Relaxed structures: amorphous SiO2/HfO2 with an oxide layer of 75% La and 25% Ce

Each slab has the added oxide between SiO2 below and HfO2 above. Learned potentials melted, quenched and relaxed it. DFT then relaxed only its middle, for up to 12 steps.

A slab (Ce2Hf24La6O109Si24), relaxed in r2SCAN:
165
Lattice="10.5 0 0 0 10.5 0 0 0 30" pbc="T T F"
O 5.676 0.878 5.407
O 5.989 3.707 5.539
O 4.788 8.552 5.623
O 7.83 5.786 5.814
O 5.156 6.067 6.169
Si 5.198 10.013 6.226
Si 5.959 2.256 6.289
Si 6.423 5.077 6.315
O -0.001 6.681 6.262
O 2.629 6.923 6.301
Si 4.192 7.309 6.529
O 2.158 2.069 6.683
O 1.403 4.589 6.678
Si 8.938 6.659 6.669
O 8.448 8.192 6.662
O 8.978 0.225 6.897
O 7.445 2.252 6.912
O 3.774 10.405 6.895
Si 1.363 6.176 7.002
O 10.113 2.678 7.205
O 6.44 9.789 7.247
O 4.737 2.256 7.389
Si 1.163 3.161 7.365
Si 3.377 1.341 7.479
Si 8.837 1.728 7.51
Si 8.029 9.513 7.455
O 6.666 4.734 7.909
O 4.245 7.67 8.126
O 8.926 6.031 8.18
O 1.363 6.406 8.629
O 6.693 7.176 8.75
O 1.645 3.34 8.92
Si 7.486 5.762 8.863
O 2.813 1.052 8.976
O 8.643 1.626 9.117
O 8.263 9.516 9.065
Si 5.213 7.354 9.367
Si 1.38 4.951 9.621
O 4.993 5.937 10.225
O 10.371 4.796 10.283
O 7.477 5.14 10.341
O 5.069 8.503 10.495
O 0.109 9.244 10.538
Si 8.984 9.369 10.482
La 3.702 10.494 10.578
Si 8.251 1.664 10.668
O 6.653 1.766 10.8
O 2.392 5.068 10.844
O 4.163 2.357 10.881
O 8.427 7.983 11.153
O 8.652 0.226 11.321
Si 6.149 5.374 11.274
O 8.895 2.921 11.452
O 2.485 8.474 11.474
Si 5.512 2.411 11.738
Si 9.765 4.269 11.685
Si 0.941 8.627 11.807
O 5.744 4.003 12.031
O 0.211 7.234 12.223
O 2.252 1.016 12.265
La 2.618 3.354 12.311
Si 9.091 7.121 12.35
O 6.3 6.475 12.405
O 8.9 5.492 12.46
La 4.349 7.497 12.791
O 0.317 3.932 12.859
O 5.24 1.601 13.094
O 0.786 9.578 13.16
Si 2.076 0.016 13.508
O 8.7 7.851 13.741
O 3.433 9.66 13.779
O 6.07 8.404 14.268
La 5.361 0.084 14.835
O 1.698 0.931 14.828
O 7.727 1.038 14.771
O 2.412 3.614 14.818
Si 7.467 7.798 14.81
La 9.731 4.834 14.951
O 4.518 5.735 15.038
O 7.517 6.263 15.3
O 7.524 3.765 15.429
Si 1.573 2.414 15.521
O 10.492 2.669 15.678
Si 7.333 2.207 15.812
La 9.62 0.081 15.881
O 1.028 5.867 15.911
O 0.577 8.891 16.002
O 5.75 2.039 16.14
O 7.906 8.717 16.095
Hf 2.96 5.249 16.236
Hf 6.087 5.165 16.263
O 2.213 2.297 17.012
O 3.203 7.199 16.99
O 8.221 1.82 17.141
O 4.417 4.07 17.085
O 4.306 0.029 17.151
Ce 0.899 7.652 17.481
O 6.058 6.831 17.578
Hf 4.335 2.011 17.678
O 9.393 6.57 17.878
O 6.796 4.367 18.066
Hf 7.845 7.986 18.093
Hf 4.259 8.511 18.139
O 2.193 4.813 18.238
O 9.378 9.398 18.222
O 2.413 9.203 18.537
O 6.235 9.24 18.522
O 9.76 3.829 18.584
Hf 1.206 3.023 18.779
Hf 7.902 2.894 18.851
O 5.869 1.842 18.991
O 0.507 1.192 19.275
O 3.01 1.925 19.339
O 4.07 7.009 19.619
Ce 5.969 5.611 19.785
Hf 9.565 5.581 19.762
O 0.791 6.673 19.781
O 7.849 6.772 19.817
Hf 2.409 0.094 19.964
Hf 6.285 0.122 20.001
O 8.113 1.3 20.024
Hf 2.572 5.681 20.039
Hf 9.594 10.386 19.985
O 4.344 9.839 20.312
O 4.265 4.446 20.444
O 1.033 4.115 20.482
O 7.899 4.217 20.459
O 7.857 9.365 20.52
O 0.806 9.481 20.577
O 2.597 0.174 22.122
O 6.097 0.178 22.122
O 9.59 0.179 22.123
O 2.599 5.424 22.121
O 6.096 5.427 22.121
O 9.59 5.428 22.122
O 2.602 2.899 22.313
O 6.102 2.901 22.319
O 9.602 2.903 22.319
O 2.603 8.149 22.314
O 6.103 8.152 22.319
O 9.601 8.153 22.319
Hf 0.852 4.015 22.605
Hf 4.352 4.016 22.605
Hf 7.851 4.018 22.608
Hf 0.852 9.265 22.606
Hf 4.353 9.266 22.607
Hf 7.851 9.269 22.61
Hf 2.602 1.429 23.705
Hf 6.102 1.431 23.708
Hf 9.601 1.432 23.708
Hf 2.602 6.678 23.704
Hf 6.102 6.679 23.707
Hf 9.601 6.682 23.707
O 0.849 0.136 24.075
O 4.352 0.136 24.078
O 7.847 0.139 24.082
O 0.854 2.577 24.132
O 4.35 2.578 24.132
O 7.853 2.581 24.134
O 0.849 5.386 24.073
O 4.352 5.385 24.077
O 7.847 5.388 24.08
O 0.854 7.827 24.131
O 4.351 7.827 24.133
O 7.853 7.83 24.134

A slab (Ce2Hf24La6O109Si24), relaxed in r2SCAN:
165
Lattice="10.5 0 0 0 10.5 0 0 0 29" pbc="T T F"
O 1.223 1.496 5.033
O 0.797 4.043 5.026
O 8.543 4.627 5.002
O 10.306 6.548 5.024
O 3.434 2.932 5.317
O 5.775 4.204 5.263
O 0.224 9.252 5.362
Si 10.056 5 5.506
Si 1.808 2.898 5.642
Si 1.114 0.074 5.814
Si 7.151 4.893 5.826
O 6.842 6.506 5.858
O 2.092 7.518 5.854
Si 0.482 7.724 5.906
O 2.669 10.062 5.868
Si 4.738 3.371 6.22
O 4.549 8.046 6.164
Si 3.081 8.616 6.502
Si 5.918 7.465 6.795
O 5.706 2.26 6.99
O 10.038 4.964 7.137
O 0.391 0.531 7.182
O 1.788 3.089 7.279
O 7.397 4.171 7.273
O 6.677 8.809 7.277
O 8.363 1.619 7.367
O 4.088 4.281 7.416
O 0.072 7.45 7.482
Si 7.131 2.637 7.757
Si 9.507 0.617 7.99
O 1.87 5.605 8.141
O 5.611 6.534 8.087
O 2.691 8.867 8.067
O 8.942 9.605 8.095
Si 2.647 4.184 8.152
Si 0.286 5.98 8.162
Si 7.537 9.067 8.622
O 6.997 2.589 9.338
O 9.919 1.287 9.416
O 8.082 7.814 9.455
O 2.704 3.353 9.553
Si 4.976 6.496 9.585
O 10.391 5.922 9.737
Si 2.708 8.749 9.694
O 6.706 10.02 9.726
O 3.863 7.581 9.924
O 4.462 5.015 10.055
O 1.281 8.385 10.336
O 3.247 10.12 10.374
O 6.209 6.609 10.615
O 0.159 3.629 10.692
Si 10.274 2.054 10.792
Si 3.315 4.162 10.812
Si 7.264 2.557 10.886
Si 0.555 5.15 11.07
La 9.598 8.061 11.059
O 2.168 5.203 11.299
Si 6.72 10.244 11.362
O 8.755 2.211 11.467
O 6.931 4.001 11.477
O 6.411 1.382 11.588
O 0.786 1.231 11.687
Si 6.657 5.582 11.731
O 3.72 3.204 12.042
O 8.069 9.728 12.034
La 2.949 0.789 12.135
O 0.031 6.03 12.3
O 5.425 9.757 12.296
O 7.97 6.224 12.414
O 5.664 5.548 13.012
O 10.479 3.424 13.724
Si 5.436 9.485 13.913
La 8.458 2.41 14.004
O 6.273 8.135 14.223
O 3.823 9.461 14.236
La 4.097 4.305 14.267
Hf 7.235 6.285 14.298
O 9.489 0.394 14.724
O 1.74 1.522 14.652
La 0.243 6.036 14.653
O 8.837 7.485 14.73
O 6.227 0.123 14.809
O 1.707 7.867 14.772
Si 0.989 2.956 14.888
O 8.456 4.778 15.049
O 1.917 4.253 15.169
O 4.824 2.558 15.305
Si 2.934 8.661 15.416
Ce 8.086 9.35 15.429
O 5.785 5.522 15.572
Hf 0.53 0.476 16.04
O 7.51 2.405 16.146
O 10.498 2.501 16.166
O 3.97 7.744 16.227
O 2.33 9.874 16.4
Hf 5.651 1.677 16.782
O 9.884 9.371 16.814
O 6.798 8.318 16.87
Hf 5.462 6.72 17.059
Ce 8.558 4.001 17.205
O 10.333 5.28 17.429
O 4.976 10.339 17.491
O 3.787 1.971 17.92
O 7.259 5.695 17.922
O 7.761 0.337 18.027
O 0.823 0.572 18.125
O 4.103 5.759 18.216
Hf 3.015 0.093 18.322
O 6.345 2.722 18.56
Hf 6.397 9.485 18.612
Hf 9.908 9.269 18.791
O 0.5 7.683 18.985
O 9.224 2.768 19.086
O 5.748 7.654 19.136
Hf 0.532 5.678 19.243
O 3.329 8.826 19.189
O 1.416 3.606 19.326
O 8.201 8.375 19.286
La 3.959 3.634 19.47
Hf 7.64 1.61 19.63
Hf 0.566 1.897 19.736
Hf 7.46 6.503 19.726
Hf 3.9 7.073 19.789
O 2.292 0.788 20.138
O 6.111 0.251 20.173
O 9.462 0.37 20.18
O 9.259 5.583 20.159
O 2.401 5.772 20.232
O 5.746 5.506 20.32
O 0.573 1.716 21.863
O 4.08 1.712 21.857
O 7.585 1.712 21.858
O 0.583 6.968 21.871
O 4.089 6.967 21.863
O 7.584 6.965 21.866
O 4.084 4.439 22.048
O 0.581 4.442 22.061
O 7.583 4.438 22.057
O 0.579 9.687 22.063
O 4.08 9.687 22.056
O 7.583 9.684 22.059
Hf 2.329 0.304 22.346
Hf 5.832 0.301 22.34
Hf 9.329 0.304 22.347
Hf 2.334 5.558 22.347
Hf 5.834 5.556 22.345
Hf 9.331 5.557 22.353
Hf 0.579 2.969 23.447
Hf 4.082 2.969 23.439
Hf 7.58 2.965 23.444
Hf 4.082 8.218 23.45
Hf 0.581 8.22 23.457
Hf 7.581 8.217 23.453
O 2.329 1.677 23.814
O 5.832 1.673 23.809
O 9.327 1.674 23.82
O 2.34 6.926 23.822
O 5.832 6.923 23.823
O 9.33 6.925 23.828
O 2.334 4.117 23.869
O 5.828 4.115 23.87
O 9.329 4.116 23.877
O 2.331 9.369 23.877
O 5.831 9.367 23.873
O 9.329 9.368 23.881

A slab (Ce2Hf24La6O109Si24), relaxed in r2SCAN:
165
Lattice="10.5 0 0 0 10.5 0 0 0 30" pbc="T T F"
O 5.078 5.465 5.511
O 4.267 8.167 5.457
O 4.216 2.88 5.586
O 3.462 0.288 5.7
O 9.48 2.924 5.897
O 6.843 3.628 5.95
O 1.594 2.156 5.979
Si 5.203 6.975 6.136
O 1.657 8.867 6.096
Si 5.261 3.991 6.211
O 6.788 7.422 6.239
Si 3.259 9.254 6.207
O 10.28 0.239 6.333
Si 3.172 1.799 6.257
O 8.656 5.58 6.42
Si 0.085 1.847 6.529
Si 8.335 3.964 6.524
O 9.494 8.159 6.468
Si 0.212 9.227 6.82
Si 8.275 7.118 6.901
O 4.516 6.729 7.576
O 4.916 3.97 7.823
O 3.715 9.208 7.778
O 3.427 1.845 7.867
O 0.013 2.103 8.13
O 8.313 3.641 8.105
O 0.502 9.185 8.438
O 8.092 7.309 8.521
Si 3.869 7.798 8.576
Si 4.4 2.756 8.796
Si 9.313 2.744 8.998
O 2.362 7.375 9.004
O 5.733 1.923 9.191
Si 1.012 8.148 9.538
O 8.35 1.56 9.573
O 10.396 6.909 9.815
O 4.806 8.082 9.847
Si 8.736 6.979 9.984
O 3.694 3.277 10.124
Si 6.926 1.878 10.263
O 10.022 3.446 10.253
O 8.085 5.623 10.581
O 1.238 8.881 10.913
O 7.093 3.283 11.094
O 8.47 8.073 11.142
O 6.602 0.748 11.346
Si 4.799 7.842 11.442
O 5.506 6.408 11.691
Si 10.343 3.331 11.844
Si 7.799 4.568 11.78
O 3.975 0.476 11.876
O 1.324 3.899 12.043
O 3.324 7.73 12.046
La 1.526 6.294 12.112
O 5.663 8.982 12.207
Si 5.48 0.083 12.284
La 3.499 2.847 12.324
O 9.986 1.886 12.475
O 9.258 4.364 12.5
O 8.903 10.057 12.646
Si 8.945 8.444 12.656
La 2.09 9.816 12.846
O 10.46 7.888 13.013
O 6.878 4.874 13.095
Si 5.514 5.761 13.176
Si 9.386 0.8 13.536
O 4.187 4.869 13.477
O 2.12 1.625 13.62
O 5.691 0.702 13.78
O 8.127 7.838 13.898
O 1.287 5.866 14.349
O 8.155 1.382 14.429
O 5.498 6.825 14.386
O 0.081 0.28 14.491
O 2.603 8.239 14.614
Si 6.735 0.743 15.043
Ce 10.38 7.089 15.258
Hf 1.404 1.502 15.464
O 2.858 0.133 15.713
La 3.556 5.926 15.654
O 8.44 5.897 15.66
O 6.845 9.767 15.669
O 2.355 3.535 15.927
Ce 7.058 7.589 15.853
O 10.357 2.999 15.999
Si 2.821 9.051 16.002
O 6.303 1.877 16.119
La 7.83 3.808 16.4
O 9.263 8.36 16.59
Si 0.996 3.908 16.738
O 4.211 8.484 16.67
O 1.496 8.555 16.841
O 5.548 5.722 16.85
O 0.562 5.465 16.966
O 0.631 0.662 17.314
Hf 10.474 9.255 18
La 5.101 1.677 18.284
O 1.12 3.394 18.298
O 6.507 3.714 18.334
O 8.882 0.188 18.487
O 8.51 6.407 18.451
O 3.449 6.749 18.542
O 3.435 10.433 18.542
O 9.103 3.477 18.585
O 3.828 3.715 18.576
Hf 4.526 8.682 18.689
Hf 5.129 5.29 18.838
Hf 10.305 1.72 18.912
Hf 10.195 5.46 18.933
O 6.079 9.936 19.01
O 0.571 7.352 19.142
O 5.939 7.294 19.174
O 0.635 10.055 19.715
Hf 7.69 0.048 20.084
O 6.548 1.782 20.11
Hf 2.524 3.521 20.094
Hf 7.627 3.47 20.103
Hf 2.418 0.187 20.236
Hf 2.294 6.838 20.166
Hf 7.632 6.862 20.164
O 1.252 1.914 20.28
O 1.205 5.119 20.272
O 6.452 5.13 20.41
O 3.413 8.692 20.517
O 9.02 1.735 20.613
O 3.719 1.8 20.61
O 3.714 5.277 20.649
O 8.494 8.696 20.563
O 9.013 5.241 20.659
O 2.503 3.487 22.289
O 7.751 3.489 22.289
O 2.503 6.989 22.286
O 7.753 6.984 22.287
O 2.503 10.489 22.287
O 7.753 10.486 22.288
O 5.031 3.491 22.487
O 10.281 3.483 22.488
O 5.032 6.989 22.485
O 10.281 6.986 22.485
O 5.031 10.489 22.488
O 10.283 10.485 22.487
Hf 3.92 1.739 22.772
Hf 9.17 1.734 22.773
Hf 3.92 5.24 22.772
Hf 9.171 5.235 22.772
Hf 3.92 8.738 22.772
Hf 9.171 8.737 22.772
Hf 1.257 3.483 23.875
Hf 6.505 3.488 23.875
Hf 1.256 6.984 23.873
Hf 6.508 6.987 23.874
Hf 1.259 10.484 23.875
Hf 6.506 10.487 23.874
O 2.554 1.736 24.245
O 7.801 1.736 24.244
O 2.554 5.238 24.246
O 7.805 5.239 24.246
O 2.554 8.736 24.245
O 7.803 8.739 24.244
O 0.113 1.734 24.3
O 5.36 1.74 24.3
O 0.114 5.235 24.297
O 5.363 5.241 24.299
O 0.113 8.735 24.299
O 5.362 8.737 24.299

A slab (Ce2Hf24La6O109Si24), relaxed in r2SCAN:
165
Lattice="10.5 0 0 0 10.5 0 0 0 30" pbc="T T F"
O 6.141 0.869 5.453
O 5.346 5.989 5.632
O 4.824 8.987 5.574
O 8.602 1.873 5.74
O 6.362 3.542 5.68
O 3.577 0.885 6.074
Si 7.016 2.098 6.08
Si 4.957 0.007 6.181
O 0.947 1.643 6.214
O 10.083 3.88 6.203
Si 5.143 7.518 6.241
O 1.465 5.712 6.308
O 9.335 6.486 6.264
Si 9.977 2.309 6.549
Si 5.979 4.816 6.61
O 6.708 7.78 6.722
Si 10.425 5.354 6.76
Si 2.174 0.802 6.894
O 1.809 9.721 6.866
Si 7.979 6.825 7.14
O 3.753 7.246 7.105
O 7.331 5.355 7.329
Si 2.366 6.455 7.459
O 6.782 2.084 7.693
O 5.356 10.391 7.779
O 5.014 4.557 7.89
O 1.222 7.476 8.004
O 9.706 1.882 8.096
Si 1.21 9.049 8.214
O 10.347 5.186 8.375
O 2.41 1.189 8.49
O 8.545 7.534 8.46
O 10.334 9.829 8.489
Si 6.513 0.741 8.55
O 2.702 5.34 8.586
O 7.905 10.429 8.569
Si 9.359 0.531 8.93
Si 4.13 4.897 9.207
Si 9.352 6.282 9.355
O 2.098 9.332 9.533
Si 2.508 0.355 9.893
O 5.146 6.018 9.919
O 6.226 1.187 10.054
O 7.992 5.656 10.117
O 3.919 3.711 10.279
O 10.412 6.981 10.34
O 3.956 0.129 10.533
O 9.441 0.758 10.546
O 1.539 1.087 10.936
Si 6.511 5.807 10.865
Si 5.273 0.687 11.254
O 10.383 3.022 11.54
Si 0.092 1.432 11.571
O 6.025 4.405 11.667
Si 4.589 3.591 11.77
Si 0.58 7.125 11.856
O 6.521 6.936 12.018
O 4.898 2.013 12.093
O 2.08 7.669 12.234
O 5.978 10.079 12.165
O 0.556 5.559 12.328
O 10.117 8.262 12.508
La 8.368 9.655 12.626
Si 10.167 4.204 12.673
O 8.634 4.506 12.886
O 10.342 0.633 12.954
O 3.623 3.961 12.979
La 4.491 8.213 12.962
O 3 10.377 13.309
O 0.528 3.673 13.94
La 6.804 5.195 14.077
Ce 1.424 9.362 14.099
O 6.033 3.013 14.393
O 4.356 6.236 14.357
La 3.876 1.86 14.563
Ce 2.369 5.275 14.566
O 0.759 7.107 14.714
O 7.78 0.999 14.775
O 8.783 9.173 14.847
O 8.547 6.465 14.946
O 5.99 8.236 14.998
O 3.104 8.436 15.003
Si 7.04 2.346 15.471
O 2.58 3.421 15.556
Si 10.055 6.578 15.625
Si 8.433 10.416 15.802
O 8.22 3.321 15.916
O 2.09 0.639 15.956
La 0.184 2.763 15.973
Hf 4.387 7.435 16.222
O 0.025 5.163 16.295
Hf 7.557 7.735 16.275
O 5.982 1.675 16.509
O 9.708 0.488 16.6
O 2.907 6.061 16.612
O 6.152 6.218 16.619
O 9.577 7.569 16.822
O 7.388 9.783 16.903
O 4.339 9.743 17.333
Hf 2.684 0.336 17.787
Hf 5.927 0.363 18.096
O 0.806 1.873 18.325
O 4.403 7.198 18.304
O 7.599 7.281 18.378
O 4.183 1.53 18.535
La 9.59 5.697 18.547
O 1.001 7.108 18.476
O 7.963 1.423 18.581
Hf 9.795 0.501 18.701
Hf 2.708 6.069 18.731
Hf 5.971 5.958 18.776
O 1.369 9.872 18.933
O 7.201 4.363 18.98
O 1.556 4.454 19.066
O 4.348 4.693 19.317
O 6.475 9.743 19.621
O 9.438 9.347 19.677
Hf 7.915 2.846 20.025
Hf 4.301 2.862 20.079
Hf 0.811 2.973 20.084
O 9.58 4.011 20.087
Hf 0.79 8.227 20.073
Hf 7.693 8.333 20.136
O 9.706 1.555 20.502
O 6.055 2.034 20.506
O 6.31 6.83 20.547
O 2.435 7.031 20.536
O 9.613 7.033 20.542
O 2.575 2.008 20.588
O 0.845 2.97 22.212
O 4.339 2.972 22.21
O 7.847 2.969 22.209
O 0.844 8.219 22.207
O 4.339 8.222 22.207
O 7.847 8.22 22.205
O 0.848 0.443 22.402
O 4.347 0.447 22.401
O 7.848 0.445 22.403
O 0.85 5.691 22.403
O 4.347 5.695 22.402
O 7.849 5.693 22.397
Hf 2.597 1.564 22.695
Hf 6.098 1.562 22.693
Hf 9.599 1.561 22.695
Hf 2.597 6.812 22.694
Hf 6.099 6.811 22.689
Hf 9.6 6.81 22.69
Hf 0.848 4.226 23.796
Hf 4.347 4.229 23.794
Hf 7.849 4.228 23.79
Hf 0.847 9.474 23.792
Hf 4.346 9.478 23.791
Hf 7.848 9.474 23.79
O 2.599 0.128 24.221
O 6.097 0.126 24.22
O 9.598 0.124 24.222
O 2.596 2.936 24.167
O 6.097 2.937 24.161
O 9.598 2.934 24.165
O 2.6 5.378 24.223
O 6.1 5.377 24.217
O 9.597 5.377 24.219
O 2.595 8.186 24.163
O 6.098 8.185 24.157
O 9.597 8.183 24.16

A slab (Ce2Hf24La6O109Si24), relaxed in r2SCAN:
165
Lattice="10.5 0 0 0 10.5 0 0 0 30" pbc="T T F"
O 1.266 4.502 5.494
O 0.423 7.21 5.603
O 9.204 5.132 5.671
O 2.024 1.841 5.82
O 6.231 4.824 5.859
O 7.524 7.031 5.928
O 1.295 9.807 5.888
O 9.134 9.117 6.043
O 6.347 9.361 6.009
Si 0.225 5.643 6.059
O 3.734 3.728 6.203
Si 2.143 3.384 6.323
Si 7.704 5.474 6.266
Si 0.193 8.676 6.328
O 3.873 10.435 6.411
Si 7.675 8.526 6.489
Si 2.305 0.413 6.553
Si 4.957 4.532 6.888
Si 5.14 9.681 7.085
O 4.251 5.845 7.526
O 0.579 5.734 7.653
O 7.866 5.01 7.814
O 4.654 8.32 7.824
O 1.551 3.405 7.865
O 0.396 8.59 7.919
O 2.048 0.667 8.137
O 5.615 3.677 8.105
O 7.579 8.41 8.115
O 5.914 10.472 8.286
O 7.849 2.363 8.554
Si 7.139 3.821 8.634
Si 4.088 7.032 8.614
Si 1.022 4.642 8.777
O 2.556 7.418 8.964
Si 7.001 9.549 9.109
Si 1.189 8.236 9.267
O 10.401 1.41 9.448
O 8.271 10.497 9.479
Si 1.315 0.631 9.553
Si 8.78 1.506 9.608
O 2.366 5.005 9.686
O 10.343 4.331 9.834
O 5.097 6.662 9.807
O 1.345 9.613 10.04
O 6.918 4.545 10.11
O 0.222 7.337 10.182
O 6.482 8.937 10.478
Si 5.819 5.619 10.821
O 2.045 1.117 10.963
La 9.114 6.054 11.024
O 4.218 10.089 11.027
O 8.574 2.144 11.097
Si 2.839 5.047 11.233
O 4.502 4.75 11.305
Si 5.71 9.788 11.641
O 6.34 0.814 11.658
O 2.613 6.516 11.904
Si 2.945 10.496 11.925
O 6.681 6.302 11.951
O 2.281 3.836 12.092
Si 7.626 1.548 12.348
La 0.505 2.407 12.531
O 2.366 9.096 12.528
O 8.672 0.513 12.999
O 5.776 9.072 13.023
O 3.256 1.001 13.14
La 4.784 3.038 13.112
Si 2.563 7.591 13.119
O 7.077 2.733 13.229
O 9.427 5.931 13.209
O 0.443 0.374 14.072
O 3.812 7.386 14.155
O 1.421 7.323 14.255
La 6.24 7.328 14.433
Si 9.396 10.396 14.373
O 1.288 3.005 14.452
O 9.137 8.795 14.461
O 5.464 4.85 14.667
O 3.895 2.769 15.125
Ce 9.819 6.733 15.084
La 2.4 0.93 15.382
O 8.79 0.696 15.636
Si 1.17 3.882 15.811
O 10.324 4.734 15.814
O 2.427 4.964 15.957
Hf 2.727 7.081 15.966
O 6.056 9.122 15.957
Ce 4.698 4.179 16.416
O 7.93 6.623 16.413
O 4.482 0.856 16.603
O 3.44 8.976 16.643
O 4.489 6.483 16.829
Si 4.884 9.784 16.77
O 1.223 2.59 16.877
O 0.954 7.253 16.916
La 7.898 0.979 17.613
O 3.384 3.289 18.216
O 5.58 10.148 18.304
O 10.008 10.466 18.317
O 6.115 2.494 18.354
O 6.135 5.133 18.419
Hf 7.896 6.337 18.362
O 9.442 2.525 18.52
O 9.642 5.239 18.485
O 2.547 0.509 18.563
Hf 0.71 1.625 18.592
O 2.632 5.899 18.748
Hf 4.385 1.583 18.773
Hf 0.641 6.619 18.821
Hf 4.629 6.588 18.859
O 9.27 7.727 19.039
O 6.456 7.623 19.146
O 1.113 8.308 19.841
O 4.071 8.276 19.816
O 1.043 2.999 19.997
Hf 2.734 4.201 19.989
Hf 9.761 9.424 19.966
Hf 6.252 3.826 20.086
Hf 9.517 3.913 20.058
Hf 5.972 9.296 20.076
Hf 2.58 9.643 20.064
O 7.829 10.16 20.205
O 4.4 2.86 20.41
O 7.876 5.373 20.421
O 4.414 0.23 20.514
O 0.829 0.284 20.538
O 7.866 2.817 20.501
O 0.837 5.445 20.531
O 4.481 5.427 20.509
O 2.634 4.292 22.157
O 6.137 4.284 22.16
O 9.633 4.287 22.158
O 2.629 9.538 22.157
O 6.135 9.535 22.163
O 9.625 9.538 22.161
O 2.632 6.815 22.343
O 9.629 6.812 22.347
O 2.634 1.563 22.359
O 6.134 1.559 22.366
O 9.632 1.563 22.361
O 6.131 6.809 22.351
Hf 0.881 0.448 22.647
Hf 0.88 5.697 22.635
Hf 4.38 5.695 22.641
Hf 7.881 5.693 22.641
Hf 4.382 0.448 22.653
Hf 7.883 0.446 22.654
Hf 2.634 3.034 23.743
Hf 6.136 3.031 23.748
Hf 9.636 3.034 23.745
Hf 2.63 8.279 23.736
Hf 6.132 8.276 23.741
Hf 9.63 8.277 23.739
O 0.883 4.323 24.108
O 4.381 4.322 24.113
O 7.886 4.321 24.116
O 0.877 9.568 24.112
O 4.377 9.566 24.115
O 7.879 9.565 24.121
O 0.885 1.882 24.174
O 4.383 1.882 24.18
O 7.885 1.88 24.182
O 0.882 7.127 24.163
O 4.378 7.127 24.167
O 7.88 7.125 24.168

A slab (Ce2Hf24La6O109Si24), relaxed in r2SCAN:
165
Lattice="10.5 0 0 0 10.5 0 0 0 30" pbc="T T F"
O 4.432 2.27 5.431
O 1.666 3.479 5.548
O 6.175 0.134 5.716
O 7.003 2.709 5.848
O 9.395 3.806 5.775
O 8.606 9.774 6.099
Si 5.783 1.675 6.158
Si 3.135 2.977 6.164
O 7.207 5.324 6.391
O 6.801 7.912 6.373
O 0.163 8.031 6.422
Si 0.353 3.848 6.499
Si 7.929 3.869 6.501
Si 7.053 9.508 6.542
O 0.58 0.2 6.656
O 3.737 4.37 6.729
Si 10.016 9.482 6.839
O 2.503 6.864 6.875
O 0.433 5.36 7.116
O 2.725 1.775 7.169
Si 6.63 6.561 7.278
Si 0.928 6.899 7.329
Si 3.577 5.791 7.474
O 0.365 2.667 7.646
O 5.041 6.431 7.566
Si 1.262 1.297 7.659
O 5.627 1.62 7.792
O 8.175 3.65 8.088
O 6.676 9.743 8.115
O 9.646 9.429 8.407
O 7.392 6.573 8.722
Si 6.426 0.661 8.85
O 2.892 5.455 8.906
O 0.65 7.372 8.884
O 1.536 0.612 9.087
O 7.923 1.244 9.113
Si 8.102 2.81 9.443
Si 10.191 8.502 9.599
O 5.637 0.379 10.227
O 4.638 4.045 10.25
O 9.399 3.119 10.342
Si 3.19 4.77 10.325
Si 7.767 6.846 10.264
O 2.168 3.49 10.37
O 8.944 7.931 10.404
O 6.925 3.172 10.487
Si 1.328 0.264 10.66
O 0.393 9.453 10.708
O 8.521 5.518 10.854
O 6.426 7.319 10.962
Si 5.619 3.476 11.377
O 0.719 1.564 11.474
Si 9.287 4.279 11.48
O 2.629 10.302 11.501
O 3.19 5.773 11.562
Si 1.356 3.074 11.672
Si 5.747 0.566 11.844
O 0.325 4.308 11.993
O 5.179 2.087 12.118
O 7.242 0.415 12.409
O 5.842 4.593 12.539
La 4.97 6.896 12.485
O 4.818 9.982 12.671
O 8.536 3.795 12.845
Si 3.198 9.748 12.927
O 2.316 3.032 12.97
O 3.076 8.161 13.275
O 7.856 6.652 13.429
La 8.545 1.576 13.732
Hf 7.246 4.862 14.061
O 2.538 10.462 14.216
Si 1.891 2.938 14.522
O 0.112 8.618 14.565
O 0.541 1.997 14.693
O 6.781 2.886 14.684
La 1.756 6.872 14.931
O 5.858 6.159 15.018
La 8.498 7.846 15.103
O 3.155 2.296 15.342
O 1.734 4.391 15.256
O 8.764 0.074 15.627
Ce 0.83 10.379 15.582
O 5.706 0.328 15.719
O 8.388 5.204 15.712
Hf 5.223 2.264 15.822
O 4.66 4.274 16.346
Si 5.083 5.842 16.408
O 3.778 6.819 16.389
O 10.42 6.469 16.54
O 1.886 8.755 16.574
Si 9.423 5.232 16.941
O 6.891 8.671 16.948
Hf 7.295 0.241 17.029
La 4.226 9.162 17.033
O 9.998 3.75 17.308
O 6.637 2.223 17.378
Ce 2.732 3.58 17.41
O 4.09 1.951 17.639
O 5.897 6.024 17.826
O 1.033 0.84 17.867
O 8.612 5.824 18.286
O 5.655 0.096 18.437
O 1.826 5.367 18.404
O 8.72 0.822 18.491
Hf 10.22 2.221 18.636
La 0.939 7.668 18.619
O 9.106 8.526 18.55
Hf 7.257 7.646 18.682
O 3.104 9.463 19.126
Hf 5.577 2.291 19.171
O 5.216 7.934 19.239
O 1.714 2.796 19.3
O 4.266 3.971 19.256
Hf 1.911 0.401 19.814
O 6.821 3.874 19.798
Hf 5.095 5.666 19.856
O 10.044 3.729 20.034
Hf 9.085 10.005 20.018
Hf 8.454 4.894 20.105
O 0.508 9.344 20.075
Hf 1.43 4.689 20.191
O 7.227 9.101 20.171
Hf 5.244 9.8 20.167
O 3.745 1.104 20.475
O 6.623 1.177 20.523
O 10.411 1.191 20.464
O 0.044 6.217 20.468
O 3.323 6.225 20.534
O 7.043 6.417 20.462
O 1.727 5.199 22.14
O 5.226 5.202 22.138
O 8.736 5.201 22.14
O 1.728 10.449 22.139
O 8.736 10.449 22.14
O 5.23 10.453 22.139
O 1.728 2.478 22.335
O 5.225 2.48 22.332
O 8.725 2.478 22.337
O 1.724 7.727 22.339
O 5.224 7.729 22.336
O 8.722 7.727 22.338
Hf 3.476 1.366 22.623
Hf 6.974 1.368 22.624
Hf 10.476 1.364 22.623
Hf 3.473 6.617 22.625
Hf 6.973 6.616 22.626
Hf 10.474 6.614 22.626
Hf 1.728 3.951 23.724
Hf 5.225 3.952 23.723
Hf 8.729 3.951 23.724
Hf 1.725 9.202 23.725
Hf 5.225 9.202 23.724
Hf 8.726 9.201 23.725
O 3.477 2.805 24.149
O 6.973 2.806 24.148
O 10.477 2.805 24.147
O 3.475 5.247 24.097
O 6.976 5.245 24.095
O 10.478 5.246 24.099
O 10.473 8.055 24.149
O 3.475 10.497 24.096
O 6.977 10.496 24.094
O 10.477 10.495 24.097
O 3.476 8.057 24.15
O 6.971 8.055 24.152
